Relaxed crystal structures

Sn3Ir2S3 (R-3), relaxed in r2SCAN+rVV10:
{"group": "R-3", "cell": {"a": 12.329, "c": 15.14}, "sites": [["Ir", "6c", 0, 0, 0.2587], ["Ir", "18f", 0.6666, 0.8353, 0.5922], ["Sn", "18f", 0.8396, 0.0164, 0.1604], ["Sn", "18f", 0.934, 0.2086, 0.5636], ["S", "18f", 0.9336, 0.2154, 0.0665], ["S", "18f", 0.8358, 0.0177, 0.6653]]}

BaSn2S2 (P-3m1), relaxed in r2SCAN+rVV10:
{"group": "P-3m1", "cell": {"a": 4.783, "c": 8.672}, "sites": [["Ba", "1a", 0, 0, 0], ["S", "2d", "1/3", "2/3", 0.1749], ["Sn", "2d", "1/3", "2/3", 0.4537]]}

CaSn2S2 (P-3m1), relaxed in r2SCAN+rVV10:
{"group": "P-3m1", "cell": {"a": 4.525, "c": 8.323}, "sites": [["Ca", "1a", 0, 0, 0], ["S", "2d", "1/3", "2/3", 0.1541], ["Sn", "2d", "1/3", "2/3", 0.4445]]}

Sr3Sn4S5 (R-3m), relaxed in r2SCAN+rVV10:
{"group": "R-3m", "cell": {"a": 4.577, "c": 61.214}, "sites": [["Sr", "3a", 0, 0, 0], ["Sr", "6c", 0, 0, 0.1397], ["Sn", "6c", 0, 0, 0.396], ["Sn", "6c", 0, 0, 0.256], ["S", "6c", 0, 0, 0.3566], ["S", "6c", 0, 0, 0.2166], ["S", "3b", 0, 0, 0.5]]}

LiSnS (C2/m), relaxed in r2SCAN:
{"group": "C2/m", "cell": {"a": 19.01, "b": 4.534, "c": 7.164, "beta": 96.1}, "sites": [["Sn", "4i", 0.0539, 0, 0.8805], ["Sn", "4i", 0.5541, 0, 0.6509], ["S", "4i", 0.169, 0, 0.0609], ["S", "4i", 0.6728, 0, 0.5585], ["Li", "4i", 0.1887, 0, 0.4084], ["Li", "4i", 0.7014, 0, 0.9293]]}

Li6Sn4S5 (C2/m), relaxed in r2SCAN+rVV10:
{"group": "C2/m", "cell": {"a": 38.266, "b": 4.468, "c": 8.24, "beta": 96.42}, "sites": [["S", "2a", 0, 0, 0], ["S", "2c", 0, 0, 0.5], ["Li", "4i", 0.0374, 0, 0.2664], ["Li", "4i", 0.0384, 0, 0.7733], ["Li", "4i", 0.5346, 0, 0.0161], ["Li", "4i", 0.537, 0, 0.5208], ["S", "4i", 0.5653, 0, 0.2799], ["S", "4i", 0.5674, 0, 0.7892], ["Sn", "4i", 0.6271, 0, 0.246], ["Sn", "4i", 0.629, 0, 0.8978], ["Sn", "4i", 0.1569, 0, 0.4133], ["Sn", "4i", 0.1596, 0, 0.7629], ["S", "4i", 0.2181, 0, 0.3665], ["S", "4i", 0.222, 0, 0.8522], ["Li", "4i", 0.2561, 0, 0.6215], ["Li", "4i", 0.2499, 0, 0.1295]]}
